Relaxed structures from a DFT study of interstitial N at the coincidence interface of Si-terminated CoSi2(111) with Si-terminated 3C-SiC(111)

They can include metastable forms and reference structures, such as a clean host or a free molecule. Learned potentials proposed many of the starting structures, and made any amorphous part.

A slab (C52Co36NSi124, net moment 1.9 μB), relaxed in r2SCAN with the first 53 atoms held:
213
Lattice="11.2757 0 0 -5.6379 9.765 0 0 0 33.52" pbc="T T F"
Si 0.004 0 13.895
Si 6.061 1.487 14.012
Si 0.769 2.977 14.017
Si 3.901 3.776 14.012
Si 6.963 4.503 14.012
Si -1.332 5.278 14.03
Si 1.738 5.97 14.03
Si -3.438 7.615 14.017
Si -0.395 8.283 14.03
Si 2.681 8.939 14.017
Si 2.999 0.852 14.07
Si 9.044 2.168 14.07
Si 4.882 6.745 14.07
C 9.593 0.386 14.632
C 1.181 1.268 14.632
C -0.994 3.494 14.591
C 2.13 4.197 14.561
C -3.062 5.826 14.561
C 3.115 7.154 14.591
C 6.151 8.112 14.632
C -2.11 8.883 14.591
C 0.944 9.508 14.561
C 4.352 2.074 14.696
C 7.309 2.729 14.696
C 5.264 4.963 14.696
C 0.004 6.51 14.671
Si 5.642 3.255 16.244
Si 0.004 0 16.348
Si -1.45 3.329 16.417
Si 2.08 3.745 16.365
Si -3.429 6.095 16.365
Si 3.485 6.842 16.417
Si -2.024 9.36 16.417
Si 1.361 9.69 16.365
Si 0.004 6.51 16.596
Co 0.56 2.131 16.913
Co 3.724 2.077 16.869
Co 7.621 2.183 16.869
Co 5.58 5.505 16.869
Co -4.067 8.218 16.913
Co 3.518 9.182 16.913
Co -1.726 5.23 17.536
Co 1.977 5.653 17.536
Co -0.24 8.648 17.536
Si 2.005 0.775 17.835
Si 9.608 1.346 17.835
Si 5.312 7.645 17.835
Si 5.624 1.184 17.851
Si 0.259 4.25 17.872
Si 3.857 4.306 17.851
Si 7.444 4.276 17.851
Si -2.081 7.419 17.872
Si 1.834 7.861 17.872
N 0.442 4.757 5.494
Si -0.012 0.02 6.455
Si 3.031 0.786 6.47
Si 6.073 1.504 6.516
Si 0.81 3.262 6.533
Si 6.978 4.499 6.479
Si -1.042 5.186 6.53
Si 1.551 5.829 6.53
Si 4.763 6.741 6.455
Si -3.44 7.509 6.457
Si -0.436 8.273 6.548
Si 2.573 8.989 6.471
Si 9.107 2.24 6.551
Si 3.92 3.763 6.559
C 1.272 1.355 6.955
C -2.924 5.734 6.964
C 2.968 7.184 6.955
C 6.08 8.012 7.04
C 9.526 0.468 7.08
C 4.342 2.004 7.108
C 7.374 2.751 7.108
C 5.244 5.014 7.091
C -2.18 8.79 7.076
C 0.866 9.521 7.109
C -0.913 3.457 7.23
C 2.24 4.244 7.24
C -0.013 6.579 7.23
Si 1.288 1.293 8.939
Si 3.017 7.232 8.938
Si 6.084 8.012 8.946
Si 9.535 0.482 8.982
Si 4.334 2.004 9.011
Si 7.375 2.751 9.011
Si 5.226 5.014 8.995
Si -2.988 5.75 8.95
Si -2.17 8.775 8.98
Si 0.866 9.512 9.011
Si -0.882 3.492 9.07
Si 2.193 4.26 9.082
Si -0.001 6.533 9.071
C 4.764 0.25 9.623
C 7.805 0.992 9.617
C -0.445 1.738 9.608
C 2.598 2.502 9.633
C 5.64 3.257 9.615
C 8.67 4.006 9.639
C 3.494 5.523 9.634
C 6.546 6.263 9.572
C -1.74 7.024 9.62
C 1.316 7.764 9.626
C 4.335 8.48 9.553
C -3.906 9.294 9.552
C 0.433 4.762 9.652
Si 4.754 0.253 11.525
Si 7.803 0.973 11.515
Si -0.452 1.742 11.493
Si 2.581 2.515 11.524
Si 5.639 3.257 11.507
Si 8.674 3.995 11.534
Si 0.425 4.761 11.532
Si 3.495 5.529 11.53
Si 6.549 6.27 11.493
Si -1.733 7.024 11.512
Si 1.319 7.754 11.516
Si 4.348 8.482 11.465
Si -3.895 9.292 11.465
C 5.637 9.755 12.034
C 3.016 0.787 12.146
C 6.058 1.5 12.122
C 9.084 2.216 12.145
C 0.828 3.001 12.12
C 3.91 3.771 12.122
C 6.948 4.499 12.123
C -1.307 5.27 12.137
C 1.74 6.004 12.138
C 4.831 6.758 12.137
C -3.449 7.555 12.105
C -0.419 8.262 12.13
C 2.631 8.979 12.114
Si 0.162 2.141 19.316
Si 3.758 2.138 19.304
Si 7.552 2.182 19.304
Si 5.616 5.446 19.305
Si -3.858 8.557 19.317
Si 3.707 8.831 19.317
Si 1.871 5.364 19.683
Si -1.925 5.467 19.683
Si 0.062 8.705 19.683
Co 1.944 0.962 20.085
Co 5.683 1.138 20.128
Co 9.477 1.2 20.085
Co 3.784 4.279 20.126
Co 7.456 4.351 20.127
Co 5.504 7.605 20.085
Co -0.041 4.297 20.15
Co 1.94 7.58 20.151
Co -1.891 7.656 20.152
Si 0.004 0 20.915
Si 7.594 0.063 20.938
Si 1.899 3.16 20.937
Si 7.43 6.544 20.937
Si 3.814 0.044 20.997
Si 5.641 3.257 20.97
Si 9.337 3.279 20.996
Si 3.772 6.445 20.995
Si 0.003 6.51 21.005
Si 1.895 1.057 22.445
Si 9.423 1.104 22.445
Si 5.617 7.6 22.445
Si 5.657 1.095 22.478
Si 0 4.329 22.486
Si 3.769 4.324 22.477
Si 7.51 4.344 22.478
Si -1.877 7.605 22.486
Si 1.897 7.593 22.486
Co 7.544 0.003 23.213
Co 1.879 3.235 23.212
Co -3.765 6.525 23.213
Co -5.63 9.763 23.216
Co 3.782 0.004 23.257
Co -1.885 3.265 23.257
Co 5.645 3.254 23.254
Co 0.006 6.509 23.252
Co 3.761 6.492 23.255
Si -0.002 2.168 24.03
Si 3.76 2.168 24.04
Si 7.528 2.166 24.04
Si 5.646 5.43 24.039
Si -3.748 8.687 24.032
Si 3.77 8.671 24.031
Si -1.88 5.438 24.054
Si 1.876 5.411 24.053
Si 0.022 8.677 24.054
Si 1.883 3.25 25.53
Si -3.753 6.512 25.531
Si 0.007 6.508 25.548
Si -5.631 9.763 25.533
Si 1.89 9.764 25.531
Si -1.873 3.259 25.554
Si 5.644 3.253 25.563
Si 3.76 6.506 25.553
Si -1.867 9.76 25.554
Co 0.008 2.166 26.315
Co 3.763 2.172 26.323
Co 7.521 2.165 26.324
Co -1.881 5.432 26.343
Co 1.883 5.412 26.342
Co 5.649 5.424 26.323
Co -3.755 8.678 26.317
Co 0.018 8.681 26.343
Co 3.767 8.681 26.316
Si 1.888 1.081 26.974
Si 5.643 1.083 26.991
Si 9.405 1.085 26.976
Si -0.002 4.336 26.996
Si 3.768 4.34 26.989
Si 7.524 4.337 26.99
Si -1.869 7.603 26.997
Si 1.894 7.586 26.997
Si 5.643 7.594 26.975

A slab (C52Co36NSi124, net moment 1 μB), relaxed in r2SCAN with the first 53 atoms held:
213
Lattice="11.2757 0 0 -5.6379 9.765 0 0 0 33.52" pbc="T T F"
Si 0.004 0 13.895
Si 6.061 1.487 14.012
Si 0.769 2.977 14.017
Si 3.901 3.776 14.012
Si 6.963 4.503 14.012
Si -1.332 5.278 14.03
Si 1.738 5.97 14.03
Si -3.438 7.615 14.017
Si -0.395 8.283 14.03
Si 2.681 8.939 14.017
Si 2.999 0.852 14.07
Si 9.044 2.168 14.07
Si 4.882 6.745 14.07
C 9.593 0.386 14.632
C 1.181 1.268 14.632
C -0.994 3.494 14.591
C 2.13 4.197 14.561
C -3.062 5.826 14.561
C 3.115 7.154 14.591
C 6.151 8.112 14.632
C -2.11 8.883 14.591
C 0.944 9.508 14.561
C 4.352 2.074 14.696
C 7.309 2.729 14.696
C 5.264 4.963 14.696
C 0.004 6.51 14.671
Si 5.642 3.255 16.244
Si 0.004 0 16.348
Si -1.45 3.329 16.417
Si 2.08 3.745 16.365
Si -3.429 6.095 16.365
Si 3.485 6.842 16.417
Si -2.024 9.36 16.417
Si 1.361 9.69 16.365
Si 0.004 6.51 16.596
Co 0.56 2.131 16.913
Co 3.724 2.077 16.869
Co 7.621 2.183 16.869
Co 5.58 5.505 16.869
Co -4.067 8.218 16.913
Co 3.518 9.182 16.913
Co -1.726 5.23 17.536
Co 1.977 5.653 17.536
Co -0.24 8.648 17.536
Si 2.005 0.775 17.835
Si 9.608 1.346 17.835
Si 5.312 7.645 17.835
Si 5.624 1.184 17.851
Si 0.259 4.25 17.872
Si 3.857 4.306 17.851
Si 7.444 4.276 17.851
Si -2.081 7.419 17.872
Si 1.834 7.861 17.872
Si 3.037 0.752 6.504
Si 6.074 1.502 6.512
Si 9.109 2.252 6.503
Si 0.878 3.01 6.504
Si 3.914 3.759 6.513
Si 6.946 4.509 6.514
Si -1.298 5.26 6.5
Si 1.74 6.007 6.501
Si 4.777 6.758 6.506
Si -3.462 7.508 6.505
Si -0.429 8.263 6.5
Si 2.599 9.009 6.505
Si -5.638 9.764 6.504
C 9.538 0.496 7.092
C 1.301 1.254 7.091
C 4.338 2.002 7.103
C 7.377 2.754 7.103
C -0.861 3.506 7.087
C 2.179 4.26 7.102
C 5.214 5.01 7.108
C -3.026 5.757 7.105
C 0.006 6.51 7.09
C 3.041 7.257 7.092
C 6.081 8.011 7.093
C -2.161 8.764 7.091
C 0.868 9.514 7.103
Si 9.538 0.494 8.994
Si 1.3 1.259 8.994
Si 4.335 2.005 9.007
Si 7.377 2.75 9.007
Si -0.864 3.506 8.991
Si 2.174 4.265 9.006
Si 5.214 5.011 9.01
Si -3.023 5.756 9.007
Si 0.005 6.51 8.994
Si 3.04 7.258 8.994
Si 6.084 8.012 8.995
Si -2.161 8.765 8.994
Si 0.865 9.51 9.006
C 4.766 0.251 9.623
C 7.804 0.992 9.617
C -0.443 1.754 9.595
C 2.599 2.514 9.616
C 5.641 3.255 9.615
C 8.682 3.998 9.622
C 0.434 4.76 9.608
C 3.479 5.516 9.624
C 6.522 6.261 9.618
C -1.725 7.013 9.61
C 1.305 7.757 9.61
C 4.345 8.502 9.597
C -3.891 9.274 9.596
Si 4.756 0.255 11.525
Si 7.801 0.972 11.515
Si -0.453 1.754 11.487
Si 2.584 2.526 11.515
Si 5.642 3.255 11.508
Si 8.683 3.988 11.525
Si 0.426 4.761 11.507
Si 3.487 5.523 11.525
Si 6.54 6.268 11.516
Si -1.722 7.02 11.508
Si 1.308 7.75 11.508
Si 4.352 8.493 11.488
Si -3.887 9.284 11.487
C 0.004 0 12.04
C 3.018 0.794 12.146
C 6.059 1.5 12.123
C 9.085 2.214 12.146
C 0.829 3.007 12.113
C 3.913 3.772 12.123
C 6.954 4.494 12.123
C -1.302 5.266 12.13
C 1.734 6.001 12.13
C 4.822 6.758 12.146
C -3.442 7.547 12.114
C -0.42 8.263 12.131
C 2.625 8.977 12.113
Si 0.162 2.142 19.314
Si 3.756 2.138 19.303
Si 7.551 2.181 19.301
Si 5.612 5.449 19.301
Si -3.87 8.555 19.317
Si 3.707 8.839 19.311
Si 1.873 5.37 19.684
Si -1.929 5.471 19.682
Si 0.07 8.697 19.684
Co 1.941 0.959 20.084
Co 5.684 1.135 20.125
Co 9.478 1.204 20.084
Co -0.044 4.302 20.142
Co 3.784 4.282 20.128
Co 7.454 4.351 20.121
Co 5.487 7.604 20.091
Co 1.955 7.583 20.162
Co -1.894 7.657 20.152
Si -0.001 0 20.922
Si 7.597 0.064 20.942
Si 1.897 3.162 20.931
Si 7.419 6.545 20.927
Si 3.814 0.045 20.994
Si 5.641 3.255 20.969
Si 9.336 3.282 20.988
Si 3.771 6.439 21.044
Si 0.008 6.514 21.001
Si 1.888 1.055 22.438
Si 9.42 1.118 22.441
Si 5.663 1.094 22.471
Si 0.007 4.334 22.474
Si 3.772 4.318 22.479
Si 7.501 4.352 22.465
Si -1.879 7.603 22.487
Si 1.919 7.586 22.502
Si 5.589 7.601 22.455
Co 3.783 0.007 23.249
Co 7.555 0.004 23.219
Co 11.267 0.007 23.228
Co 1.881 3.238 23.202
Co 0.028 6.506 23.243
Co 7.481 6.529 23.192
Co -1.887 3.283 23.251
Co 5.649 3.259 23.251
Co 3.758 6.457 23.336
Si 0.004 2.174 24.022
Si 3.765 2.173 24.029
Si 7.521 2.163 24.034
Si -1.888 5.475 24.017
Si -3.759 8.691 24.016
Si 0.032 8.676 24.044
Si 1.858 5.39 24.117
Si 5.659 5.41 24.107
Si 3.769 8.66 24.055
Si -0.01 0.025 25.549
Si 3.773 0.033 25.531
Si 7.541 0.01 25.54
Si 1.917 3.21 25.489
Si 5.622 3.22 25.539
Si 9.397 3.247 25.497
Si -3.767 6.544 25.488
Si -0.001 6.512 25.529
Si 3.76 6.423 25.644
Co 0.007 2.232 26.326
Co 3.761 2.179 26.329
Co 7.53 2.2 26.33
Co -1.911 5.578 26.307
Co 3.764 8.637 26.337
Co -3.786 8.687 26.299
Co 0.046 8.676 26.33
Co 1.749 5.307 26.471
Co 5.783 5.344 26.451
Si -1.875 7.762 26.913
Si 1.877 1.067 26.979
Si 5.649 1.069 26.993
Si 9.41 1.064 26.986
Si 1.883 7.55 27.006
Si 5.65 7.576 26.987
Si 3.783 4.336 27.054
Si -0.283 4.234 27.358
Si 7.75 4.207 27.357
N -1.907 4.639 27.93

A slab (C52Co36NSi124, net moment 1.9 μB), relaxed in r2SCAN with the first 53 atoms held:
213
Lattice="11.2757 0 0 -5.6379 9.765 0 0 0 33.52" pbc="T T F"
Si 0.004 0 13.895
Si 6.061 1.487 14.012
Si 0.769 2.977 14.017
Si 3.901 3.776 14.012
Si 6.963 4.503 14.012
Si -1.332 5.278 14.03
Si 1.738 5.97 14.03
Si -3.438 7.615 14.017
Si -0.395 8.283 14.03
Si 2.681 8.939 14.017
Si 2.999 0.852 14.07
Si 9.044 2.168 14.07
Si 4.882 6.745 14.07
C 9.593 0.386 14.632
C 1.181 1.268 14.632
C -0.994 3.494 14.591
C 2.13 4.197 14.561
C -3.062 5.826 14.561
C 3.115 7.154 14.591
C 6.151 8.112 14.632
C -2.11 8.883 14.591
C 0.944 9.508 14.561
C 4.352 2.074 14.696
C 7.309 2.729 14.696
C 5.264 4.963 14.696
C 0.004 6.51 14.671
Si 5.642 3.255 16.244
Si 0.004 0 16.348
Si -1.45 3.329 16.417
Si 2.08 3.745 16.365
Si -3.429 6.095 16.365
Si 3.485 6.842 16.417
Si -2.024 9.36 16.417
Si 1.361 9.69 16.365
Si 0.004 6.51 16.596
Co 0.56 2.131 16.913
Co 3.724 2.077 16.869
Co 7.621 2.183 16.869
Co 5.58 5.505 16.869
Co -4.067 8.218 16.913
Co 3.518 9.182 16.913
Co -1.726 5.23 17.536
Co 1.977 5.653 17.536
Co -0.24 8.648 17.536
Si 2.005 0.775 17.835
Si 9.608 1.346 17.835
Si 5.312 7.645 17.835
Si 5.624 1.184 17.851
Si 0.259 4.25 17.872
Si 3.857 4.306 17.851
Si 7.444 4.276 17.851
Si -2.081 7.419 17.872
Si 1.834 7.861 17.872
N -3.898 9.268 5.497
Si 2.851 0.572 6.534
Si 6.065 1.485 6.465
Si 9.13 2.255 6.454
Si 0.868 3.019 6.548
Si 3.887 3.736 6.484
Si 6.935 4.527 6.464
Si -1.305 5.297 6.464
Si 1.74 6.009 6.503
Si -3.525 7.768 6.532
Si -0.419 8.268 6.546
Si 2.637 9 6.467
Si -5.38 9.694 6.532
Si 4.777 6.747 6.552
C 9.645 0.476 6.952
C 4.269 1.928 6.967
C -3.059 5.86 6.963
C 7.377 2.755 7.054
C -0.881 3.536 7.072
C 2.176 4.265 7.107
C 5.2 4.98 7.094
C 0.012 6.512 7.094
C 3.04 7.254 7.094
C 0.903 9.518 7.085
C 1.286 1.324 7.233
C 6.032 7.963 7.233
C -2.094 8.748 7.232
Si 9.575 0.491 8.936
Si -3.037 5.79 8.948
Si 4.313 1.978 8.954
Si 7.378 2.751 8.959
Si -0.873 3.518 8.976
Si 2.175 4.267 9.01
Si 5.21 5 8.997
Si 0.005 6.51 8.997
Si 3.04 7.261 8.996
Si 0.879 9.514 8.99
Si 1.296 1.283 9.072
Si 6.068 7.997 9.073
Si -2.14 8.759 9.071
C 4.783 0.258 9.633
C 7.829 0.995 9.571
C -0.456 1.767 9.606
C 2.611 2.522 9.633
C 5.632 3.233 9.572
C 8.668 4.02 9.576
C 0.433 4.76 9.608
C 3.481 5.517 9.623
C 6.52 6.245 9.629
C -1.725 7 9.625
C 1.305 7.76 9.608
C 4.333 8.511 9.612
C -3.89 9.275 9.639
Si 4.765 0.263 11.53
Si 7.812 0.975 11.492
Si -0.464 1.759 11.491
Si 2.595 2.532 11.524
Si 5.639 3.245 11.486
Si 8.676 3.997 11.502
Si 0.425 4.759 11.506
Si 3.489 5.524 11.525
Si 6.541 6.257 11.521
Si -1.724 7.009 11.516
Si 1.307 7.752 11.506
Si 4.342 8.502 11.495
Si -3.887 9.285 11.513
C -0.001 0.006 12.046
C 6.069 1.501 12.116
C 9.08 2.223 12.137
C 0.832 3.007 12.112
C 3.92 3.775 12.123
C 6.949 4.487 12.116
C -1.304 5.26 12.13
C 1.734 6.002 12.129
C 4.822 6.761 12.144
C -3.443 7.542 12.121
C -0.422 8.263 12.129
C 2.62 8.982 12.114
C 3.025 0.797 12.153
Si 0.162 2.142 19.316
Si 3.758 2.139 19.304
Si 7.552 2.184 19.304
Si 5.616 5.447 19.304
Si -3.858 8.559 19.316
Si 3.707 8.832 19.316
Si 1.871 5.366 19.683
Si -1.925 5.469 19.683
Si 0.062 8.708 19.683
Co 1.944 0.963 20.085
Co 5.683 1.141 20.128
Co 9.478 1.201 20.085
Co -0.041 4.299 20.15
Co 3.784 4.281 20.125
Co 7.457 4.353 20.127
Co 5.504 7.606 20.085
Co 1.94 7.582 20.151
Co -1.891 7.658 20.151
Si 0.004 0.002 20.915
Si 7.594 0.065 20.938
Si 1.899 3.162 20.936
Si 7.43 6.546 20.937
Si 3.814 0.046 20.997
Si 5.641 3.259 20.97
Si 9.338 3.28 20.996
Si 3.772 6.447 20.994
Si 0.003 6.513 21.005
Si 1.895 1.06 22.445
Si 9.423 1.107 22.445
Si 5.618 7.603 22.445
Si 5.657 1.097 22.478
Si 0 4.332 22.485
Si 3.769 4.327 22.476
Si 7.51 4.347 22.478
Si -1.877 7.608 22.486
Si 1.897 7.596 22.486
Co 0.008 0.001 23.216
Co 7.544 0.005 23.213
Co 1.88 3.238 23.212
Co -3.765 6.528 23.213
Co 3.783 0.007 23.257
Co -1.885 3.268 23.256
Co 5.645 3.257 23.253
Co 0.006 6.511 23.252
Co 3.761 6.494 23.255
Si -0.002 2.171 24.03
Si 3.76 2.171 24.039
Si 7.528 2.168 24.04
Si 5.646 5.433 24.039
Si -3.747 8.69 24.032
Si 3.77 8.674 24.03
Si -1.88 5.441 24.054
Si 1.876 5.413 24.052
Si 0.022 8.68 24.054
Si 0.007 0.002 25.533
Si 7.528 0.002 25.531
Si 1.884 3.253 25.53
Si -3.753 6.515 25.531
Si 0.007 6.511 25.547
Si -1.873 3.262 25.554
Si 5.644 3.257 25.562
Si 3.76 6.509 25.552
Si -1.867 9.764 25.554
Co 0.009 2.169 26.315
Co 3.763 2.175 26.323
Co 7.521 2.168 26.324
Co -1.881 5.435 26.343
Co 1.884 5.415 26.342
Co 5.649 5.427 26.323
Co -3.755 8.681 26.317
Co 0.019 8.684 26.343
Co 3.767 8.685 26.315
Si 1.887 1.084 26.974
Si 5.643 1.087 26.99
Si 9.405 1.089 26.975
Si -0.002 4.34 26.996
Si 3.768 4.343 26.989
Si 7.525 4.34 26.99
Si -1.869 7.606 26.997
Si 1.894 7.589 26.996
Si 5.643 7.598 26.974

A slab (C52Co36NSi124, net moment 1 μB), relaxed in r2SCAN with the first 53 atoms held:
213
Lattice="11.2757 0 0 -5.6379 9.765 0 0 0 33.52" pbc="T T F"
Si 0.004 0 13.895
Si 6.061 1.487 14.012
Si 0.769 2.977 14.017
Si 3.901 3.776 14.012
Si 6.963 4.503 14.012
Si -1.332 5.278 14.03
Si 1.738 5.97 14.03
Si -3.438 7.615 14.017
Si -0.395 8.283 14.03
Si 2.681 8.939 14.017
Si 2.999 0.852 14.07
Si 9.044 2.168 14.07
Si 4.882 6.745 14.07
C 9.593 0.386 14.632
C 1.181 1.268 14.632
C -0.994 3.494 14.591
C 2.13 4.197 14.561
C -3.062 5.826 14.561
C 3.115 7.154 14.591
C 6.151 8.112 14.632
C -2.11 8.883 14.591
C 0.944 9.508 14.561
C 4.352 2.074 14.696
C 7.309 2.729 14.696
C 5.264 4.963 14.696
C 0.004 6.51 14.671
Si 5.642 3.255 16.244
Si 0.004 0 16.348
Si -1.45 3.329 16.417
Si 2.08 3.745 16.365
Si -3.429 6.095 16.365
Si 3.485 6.842 16.417
Si -2.024 9.36 16.417
Si 1.361 9.69 16.365
Si 0.004 6.51 16.596
Co 0.56 2.131 16.913
Co 3.724 2.077 16.869
Co 7.621 2.183 16.869
Co 5.58 5.505 16.869
Co -4.067 8.218 16.913
Co 3.518 9.182 16.913
Co -1.726 5.23 17.536
Co 1.977 5.653 17.536
Co -0.24 8.648 17.536
Si 2.005 0.775 17.835
Si 9.608 1.346 17.835
Si 5.312 7.645 17.835
Si 5.624 1.184 17.851
Si 0.259 4.25 17.872
Si 3.857 4.306 17.851
Si 7.444 4.276 17.851
Si -2.081 7.419 17.872
Si 1.834 7.861 17.872
Si 3.037 0.752 6.504
Si 6.074 1.502 6.512
Si 9.109 2.252 6.503
Si 0.878 3.01 6.504
Si 3.914 3.759 6.513
Si 6.946 4.509 6.514
Si -1.298 5.26 6.5
Si 1.74 6.007 6.501
Si 4.777 6.758 6.506
Si -3.462 7.508 6.505
Si -0.429 8.264 6.5
Si 2.599 9.009 6.505
Si -5.638 9.764 6.504
C 9.538 0.496 7.092
C 1.301 1.254 7.091
C 4.338 2.002 7.103
C 7.377 2.755 7.103
C -0.861 3.506 7.087
C 2.179 4.26 7.102
C 5.214 5.01 7.108
C -3.026 5.757 7.104
C 0.006 6.51 7.09
C 3.041 7.257 7.092
C 6.081 8.011 7.093
C -2.161 8.764 7.091
C 0.868 9.514 7.103
Si 9.538 0.494 8.994
Si 1.3 1.259 8.994
Si 4.335 2.005 9.007
Si 7.377 2.75 9.007
Si -0.864 3.506 8.991
Si 2.174 4.264 9.006
Si 5.214 5.011 9.01
Si -3.023 5.756 9.007
Si 0.005 6.51 8.994
Si 3.04 7.258 8.995
Si 6.084 8.012 8.995
Si -2.161 8.765 8.994
Si 0.865 9.51 9.006
C 4.766 0.251 9.623
C 7.804 0.992 9.617
C -0.443 1.754 9.595
C 2.599 2.514 9.616
C 5.641 3.255 9.615
C 8.682 3.998 9.622
C 0.434 4.76 9.608
C 3.479 5.516 9.624
C 6.522 6.261 9.618
C -1.725 7.013 9.61
C 1.305 7.757 9.61
C 4.345 8.502 9.597
C -3.891 9.274 9.596
Si 4.756 0.255 11.525
Si 7.802 0.972 11.515
Si -0.453 1.753 11.487
Si 2.584 2.526 11.515
Si 5.642 3.255 11.508
Si 8.683 3.988 11.525
Si 0.426 4.761 11.507
Si 3.487 5.523 11.525
Si 6.54 6.268 11.516
Si -1.722 7.02 11.508
Si 1.308 7.75 11.508
Si 4.352 8.493 11.488
Si -3.887 9.284 11.488
C 0.004 0 12.04
C 3.019 0.794 12.146
C 6.059 1.5 12.123
C 9.085 2.214 12.145
C 0.829 3.007 12.113
C 3.913 3.772 12.123
C 6.954 4.494 12.123
C -1.302 5.266 12.13
C 1.734 6.001 12.13
C 4.822 6.758 12.146
C -3.442 7.547 12.114
C -0.421 8.264 12.131
C 2.625 8.977 12.113
Si 0.169 2.13 19.307
Si 3.75 2.129 19.297
Si 7.552 2.178 19.308
Si 5.614 5.444 19.31
Si -3.864 8.549 19.31
Si 3.709 8.829 19.315
Si 1.867 5.346 19.682
Si -1.929 5.455 19.685
Si 0.055 8.693 19.685
Co 1.942 0.95 20.085
Co 5.677 1.126 20.122
Co 9.482 1.194 20.09
Co 3.78 4.269 20.125
Co 7.453 4.346 20.136
Co 1.938 7.567 20.135
Co 5.501 7.605 20.094
Co -0.042 4.281 20.153
Co -1.896 7.646 20.154
Si 7.595 0.055 20.925
Si 7.427 6.54 20.948
Si 3.807 0.033 21.01
Si 1.898 3.148 20.951
Si 5.639 3.247 20.964
Si 9.334 3.273 21.01
Si 3.77 6.437 20.992
Si 0 6.497 20.999
Si -5.633 9.762 20.954
Si 1.892 1.045 22.433
Si 9.428 1.1 22.447
Si 5.65 1.091 22.47
Si 0.005 4.315 22.488
Si 3.766 4.311 22.473
Si 7.515 4.354 22.489
Si -1.875 7.604 22.486
Si 1.893 7.582 22.464
Si 5.609 7.611 22.451
Co 1.881 3.21 23.237
Co 5.646 3.25 23.245
Co -3.767 6.546 23.23
Co 0.011 6.494 23.241
Co 3.748 6.477 23.247
Co 1.9 9.759 23.191
Co 0.012 0.011 23.288
Co 3.772 0.001 23.275
Co -1.876 3.259 23.274
Si 7.529 2.154 24.025
Si 5.643 5.433 24.029
Si 3.732 8.644 24.005
Si 0.029 8.659 24.032
Si -0.004 2.176 24.071
Si 3.774 2.164 24.063
Si -1.884 5.442 24.054
Si 1.871 5.391 24.059
Si -3.751 8.69 24.073
Si 1.931 3.249 25.537
Si 5.677 3.268 25.536
Si 0.014 6.501 25.53
Si 3.739 6.491 25.537
Si 1.878 9.747 25.5
Si 5.552 9.69 25.549
Si -1.808 9.76 25.527
Si -1.847 3.255 25.57
Si -3.746 6.57 25.558
Co 7.529 2.182 26.307
Co -1.89 5.445 26.336
Co 5.674 5.42 26.307
Co 0.019 8.664 26.325
Co 3.74 8.661 26.305
Co 0.017 2.16 26.393
Co 3.842 2.223 26.368
Co 1.878 5.377 26.365
Co -3.77 8.733 26.433
N 0.926 0.623 26.879
Si 9.285 1.037 26.965
Si 5.72 1.052 26.973
Si 7.537 4.346 26.982
Si -0.046 4.362 26.961
Si 3.814 4.403 26.981
Si 5.571 7.521 26.969
Si -1.861 7.596 26.992
Si 1.88 7.562 27.008
Si 2.505 0.938 27.416
